Relaxed structures: P-6m2 MoP(10-10) on Pnma Ni2Si(100)

5 cells of MoP(10-10) on 2 of Ni2Si(100), with [1-21-6] along [001]; the film is strained by +2.8% and −2.0% in the plane and −0.1% along its normal. The learned potential PET-MAD placed the film on the substrate, for up to three pairs of terminations. DFT then relaxed up to 6 Å on each side of the interface, with the rest of the substrate held and the rest of the film rigid, and the same atoms of each slab alone.

The interface (25 Mo, 40 Ni, 25 P and 20 Si atoms), relaxed in r2SCAN+rVV10:
110
Lattice="0 6.9961 0 -7.396 0 0 0 0 38.4" pbc="T T F"
Ni -6.472 0.457 6.966
Ni -2.774 0.457 6.966
Si -6.471 2.733 7.051
Si -2.773 2.733 7.051
Si -4.623 6.284 7.431
Si -0.925 6.284 7.431
Ni -4.623 3.982 7.56
Ni -0.925 3.982 7.56
Ni -4.623 1.614 8.122
Ni -0.925 1.614 8.122
Ni -6.471 5.438 8.523
Ni -2.773 5.438 8.523
Si -6.47 0.747 9.284
Si -2.772 0.747 9.284
Ni -6.471 3.05 9.322
Ni -2.773 3.05 9.322
Si -4.621 4.261 9.83
Si -0.923 4.261 9.83
Ni -4.622 6.555 9.909
Ni -0.924 6.555 9.909
Ni -4.623 1.965 10.616
Ni -0.925 1.965 10.616
Ni -6.472 4.97 11.021
Ni -2.774 4.97 11.021
Ni -6.472 0.415 11.593
Ni -2.774 0.415 11.593
Si -6.471 2.7 11.799
Si -2.773 2.7 11.799
Si -4.622 6.198 12.203
Si -0.924 6.198 12.203
Ni -4.622 3.917 12.389
Ni -0.924 3.917 12.389
Ni -4.545 1.444 13.07
Ni -0.999 1.434 13.08
Ni -6.479 5.461 13.406
Ni -2.767 5.559 13.424
Si -6.475 0.764 14.102
Ni -6.471 3.037 14.111
Ni -2.771 3.056 14.093
Si -2.763 0.756 14.543
Si -4.61 4.248 14.72
Si -0.954 4.25 14.687
Ni -4.668 6.541 14.708
Ni -0.878 6.556 14.77
Ni -4.519 1.999 15.564
Ni -0.998 2.021 15.62
Ni -6.544 5 15.842
Ni -2.756 5.242 15.822
Ni -6.415 0.474 16.315
Si -6.44 2.769 16.689
Si -2.776 2.985 16.746
Si -4.527 6.443 16.985
Ni -4.673 4.072 17.126
Si -0.899 6.294 17.066
Ni -2.676 0.734 17.218
Ni -0.851 3.956 17.402
Ni -0.353 1.438 18.088
Ni -4.832 1.654 18.084
Ni -2.811 5.245 18.174
Ni -6.344 5.765 18.209
P -3.15 1.026 19.443
P -1.647 3.92 19.536
P -4.649 5.205 19.506
P -6.239 2.397 19.598
P -0.292 6.699 19.667
Mo -3.931 3.118 20.522
Mo -5.406 0.313 20.57
Mo -1.03 1.786 20.614
Mo -6.883 4.563 20.593
Mo -2.49 5.96 20.635
P -4.688 1.759 22.373
P -0.266 3.157 22.446
P -3.229 4.549 22.407
P -6.183 5.933 22.426
P -1.74 0.384 22.455
Mo -6.902 1.052 23.345
Mo -2.505 2.469 23.348
Mo -5.427 3.844 23.343
Mo -3.967 6.655 23.333
Mo -1.013 5.259 23.351
P -3.22 1.056 25.203
P -6.179 2.456 25.203
P -1.741 3.855 25.203
P -4.699 5.254 25.203
P -0.262 6.653 25.203
Mo -5.439 0.357 26.135
Mo -1.002 1.756 26.135
Mo -3.96 3.155 26.135
Mo -6.918 4.555 26.135
Mo -2.481 5.954 26.135
P -1.74 0.356 27.999
P -4.698 1.755 27.999
P -0.261 3.155 27.999
P -3.219 4.554 27.999
P -6.177 5.953 27.999
Mo -6.915 1.056 28.925
Mo -2.477 2.455 28.925
Mo -5.435 3.854 28.925
Mo -0.998 5.254 28.925
Mo -3.956 6.653 28.925
P -3.214 1.055 30.828
P -6.173 2.454 30.828
P -1.735 3.853 30.828
P -4.693 5.253 30.828
P -0.256 6.652 30.828
Mo -5.433 0.356 31.527
Mo -0.996 1.755 31.527
Mo -3.954 3.154 31.527
Mo -6.912 4.553 31.527
Mo -2.475 5.953 31.527

The strained slab of P-6m2 MoP(10-10) alone (25 Mo and 25 P atoms), relaxed in r2SCAN+rVV10:
50
Lattice="0 6.9961 0 -7.396 0 0 0 0 25.6" pbc="T T F"
P -3.229 1.064 6.822
P -6.187 2.463 6.822
P -1.75 3.862 6.822
P -4.708 5.262 6.822
P -0.271 6.661 6.822
Mo -5.447 0.364 7.833
Mo -1.01 1.763 7.833
Mo -3.968 3.163 7.833
Mo -6.926 4.562 7.833
Mo -2.489 5.961 7.833
P -1.749 0.364 9.652
P -4.707 1.763 9.652
P -0.27 3.162 9.652
P -3.228 4.562 9.652
P -6.187 5.961 9.652
Mo -6.926 1.064 10.579
Mo -2.488 2.463 10.579
Mo -5.447 3.862 10.579
Mo -1.009 5.261 10.579
Mo -3.968 6.661 10.579
P -3.228 1.064 12.433
P -6.187 2.463 12.433
P -1.749 3.862 12.433
P -4.707 5.261 12.433
P -0.27 6.661 12.433
Mo -5.447 0.364 13.364
Mo -1.01 1.763 13.364
Mo -3.968 3.162 13.364
Mo -6.926 4.562 13.364
Mo -2.489 5.961 13.364
P -1.748 0.363 15.229
P -4.706 1.763 15.229
P -0.269 3.162 15.229
P -3.227 4.561 15.229
P -6.186 5.96 15.229
Mo -6.923 1.063 16.154
Mo -2.485 2.462 16.154
Mo -5.443 3.862 16.154
Mo -1.006 5.261 16.154
Mo -3.964 6.66 16.154
P -3.222 1.062 18.057
P -6.181 2.461 18.057
P -1.743 3.861 18.057
P -4.701 5.26 18.057
P -0.264 6.659 18.057
Mo -5.441 0.363 18.757
Mo -1.004 1.762 18.757
Mo -3.962 3.161 18.757
Mo -6.92 4.56 18.757
Mo -2.483 5.96 18.757

The interface (25 Mo, 40 Ni, 25 P and 20 Si atoms), relaxed in r2SCAN+rVV10:
110
Lattice="0 6.9961 0 -7.396 0 0 0 0 38.4" pbc="T T F"
Ni -6.471 4.843 6.776
Ni -2.773 4.843 6.776
Ni -6.47 0.346 7.395
Ni -2.772 0.346 7.395
Si -6.469 2.627 7.428
Si -2.771 2.627 7.428
Si -4.62 6.073 7.48
Si -0.922 6.073 7.48
Ni -4.621 3.864 8.086
Ni -0.923 3.864 8.086
Ni -4.621 1.465 8.553
Ni -0.923 1.465 8.553
Ni -6.469 5.466 9.077
Ni -2.771 5.466 9.077
Ni -6.471 3.023 9.719
Ni -2.773 3.023 9.719
Si -6.469 0.732 9.756
Si -2.771 0.732 9.756
Si -4.621 4.254 10.319
Si -0.923 4.254 10.319
Ni -4.621 6.543 10.405
Ni -0.923 6.543 10.405
Ni -4.624 1.973 11.05
Ni -0.926 1.973 11.05
Ni -6.472 4.97 11.492
Ni -2.774 4.97 11.492
Ni -6.471 0.418 12.07
Ni -2.773 0.418 12.07
Si -6.471 2.7 12.257
Si -2.773 2.7 12.257
Si -4.622 6.198 12.66
Si -0.924 6.198 12.66
Ni -4.622 3.917 12.847
Ni -0.924 3.917 12.847
Ni -0.965 1.438 13.494
Ni -4.589 1.45 13.511
Ni -6.464 5.532 13.923
Ni -2.785 5.577 13.936
Ni -6.472 3.085 14.544
Ni -2.786 3.098 14.518
Si -6.478 0.793 14.604
Si -2.778 0.824 14.829
Si -0.945 4.289 15.098
Si -4.621 4.299 15.177
Ni -4.628 6.584 15.301
Ni -0.931 6.565 15.296
Ni -0.975 2.056 15.908
Ni -4.591 2.069 15.957
Ni -6.56 4.992 16.389
Ni -2.71 4.986 16.428
Ni -6.469 0.508 16.808
Ni -2.81 0.415 17.122
Si -6.54 2.815 17.175
Si -2.7 2.754 17.285
Si -4.74 6.111 17.539
Si -0.862 6.356 17.57
Ni -4.627 3.878 17.657
Ni -0.955 4.18 18.234
Ni -0.764 1.638 18.297
Ni -4.744 1.295 18.351
P -3.252 0.248 19.655
P -4.768 4.444 19.747
P -6.375 1.609 19.763
P -1.875 2.96 19.833
P -0.364 5.794 19.791
Mo -5.515 6.541 20.72
Mo -1.096 0.914 20.831
Mo -4.079 2.314 20.774
Mo -7.04 3.706 20.765
Mo -2.574 5.128 20.758
P -4.795 0.924 22.593
P -0.352 2.313 22.631
P -3.307 3.74 22.614
P -6.267 5.12 22.574
P -1.865 6.483 22.631
Mo -7.008 0.21 23.53
Mo -2.581 1.621 23.531
Mo -5.536 3.022 23.528
Mo -1.079 4.406 23.545
Mo -4.072 5.824 23.539
P -3.317 0.218 25.391
P -6.275 1.618 25.391
P -1.837 3.017 25.391
P -4.796 4.416 25.391
P -0.358 5.815 25.391
Mo -1.098 0.918 26.323
Mo -4.056 2.317 26.323
Mo -7.014 3.716 26.323
Mo -2.577 5.116 26.323
Mo -5.535 6.515 26.323
P -4.795 0.917 28.187
P -0.357 2.316 28.187
P -3.315 3.716 28.187
P -6.274 5.115 28.187
P -1.836 6.514 28.187
Mo -7.011 0.218 29.113
Mo -2.573 1.617 29.113
Mo -5.532 3.016 29.113
Mo -1.094 4.415 29.113
Mo -4.053 5.815 29.113
P -3.31 0.217 31.016
P -6.269 1.616 31.016
P -1.831 3.015 31.016
P -4.79 4.414 31.016
P -0.352 5.814 31.016
Mo -1.092 0.917 31.715
Mo -4.05 2.316 31.715
Mo -7.009 3.715 31.715
Mo -2.571 5.114 31.715
Mo -5.529 6.514 31.715

The interface (25 Mo, 40 Ni, 25 P and 20 Si atoms), relaxed in r2SCAN+rVV10:
110
Lattice="0 6.9961 0 -7.396 0 0 0 0 38.4" pbc="T T F"
Ni -4.62 1.722 6.736
Ni -0.922 1.722 6.736
Ni -6.47 4.984 7.021
Ni -2.772 4.984 7.021
Si -6.47 2.739 7.572
Si -2.772 2.739 7.572
Si -4.62 6.193 7.666
Si -0.922 6.193 7.666
Ni -6.47 0.436 7.785
Ni -2.772 0.436 7.785
Ni -4.62 3.917 8.276
Ni -0.922 3.917 8.276
Ni -4.621 1.501 9.053
Ni -0.923 1.501 9.053
Ni -6.469 5.511 9.377
Ni -2.771 5.511 9.377
Ni -6.471 3.04 9.938
Ni -2.772 3.04 9.938
Si -6.47 0.74 10.164
Si -2.772 0.74 10.164
Si -4.621 4.264 10.545
Si -0.923 4.264 10.545
Ni -4.621 6.542 10.798
Ni -0.923 6.542 10.798
Ni -4.624 2.028 11.421
Ni -0.926 2.028 11.421
Ni -6.471 4.943 11.807
Ni -2.773 4.943 11.807
Ni -6.471 0.418 12.437
Ni -2.773 0.418 12.437
Si -6.471 2.7 12.623
Si -2.773 2.7 12.623
Si -4.633 6.208 13.036
Si -0.928 6.196 13.024
Ni -4.624 3.924 13.207
Ni -0.921 3.916 13.201
Ni -4.65 1.433 13.891
Ni -0.914 1.421 13.856
Ni -6.496 5.602 14.296
Ni -2.78 5.588 14.278
Ni -6.469 3.085 14.862
Ni -2.773 3.107 14.856
Si -2.775 0.822 15.123
Si -6.511 0.831 15.244
Si -4.621 4.318 15.444
Si -0.923 4.325 15.434
Ni -4.644 6.633 15.736
Ni -0.967 6.547 15.8
Ni -0.944 2.043 16.254
Ni -4.617 2.146 16.383
Ni -6.334 4.982 16.725
Ni -2.892 5.095 16.735
Ni -2.741 0.623 17.405
Ni -6.668 0.324 17.511
Si -6.489 2.662 17.613
Si -2.802 2.861 17.704
Ni -0.901 3.969 17.679
Si -4.624 6.444 18.007
Si -1.218 6.131 18.159
Ni -4.662 3.99 18.337
P -2.427 1.109 19.625
P -6.852 6.786 19.71
P -5.445 2.527 19.826
P -0.921 3.947 19.803
P -3.894 5.335 19.921
Mo -3.167 3.207 20.727
Mo -4.637 0.437 20.753
Mo -0.227 1.846 20.789
Mo -6.121 4.658 20.81
Mo -1.663 6.046 20.781
P -0.958 0.455 22.634
P -3.906 1.853 22.599
P -6.882 3.25 22.642
P -2.445 4.627 22.609
P -5.404 6.051 22.637
Mo -3.177 6.744 23.546
Mo -6.133 1.151 23.552
Mo -1.702 2.548 23.551
Mo -4.655 3.946 23.557
Mo -0.222 5.348 23.554
P -2.439 1.15 25.408
P -5.398 2.549 25.408
P -0.96 3.949 25.408
P -3.918 5.348 25.408
P -6.877 6.747 25.408
Mo -4.658 0.451 26.34
Mo -0.22 1.85 26.34
Mo -3.179 3.249 26.34
Mo -6.137 4.648 26.34
Mo -1.7 6.047 26.34
P -0.959 0.45 28.204
P -3.917 1.849 28.204
P -6.876 3.248 28.204
P -2.438 4.647 28.204
P -5.396 6.047 28.204
Mo -6.133 1.15 29.13
Mo -1.696 2.549 29.13
Mo -4.654 3.948 29.13
Mo -0.217 5.347 29.13
Mo -3.175 6.747 29.13
P -2.433 1.149 31.032
P -5.391 2.548 31.032
P -0.954 3.947 31.032
P -3.912 5.346 31.032
P -6.871 6.745 31.032
Mo -4.652 0.449 31.732
Mo -0.214 1.849 31.732
Mo -3.173 3.248 31.732
Mo -6.131 4.647 31.732
Mo -1.694 6.046 31.732
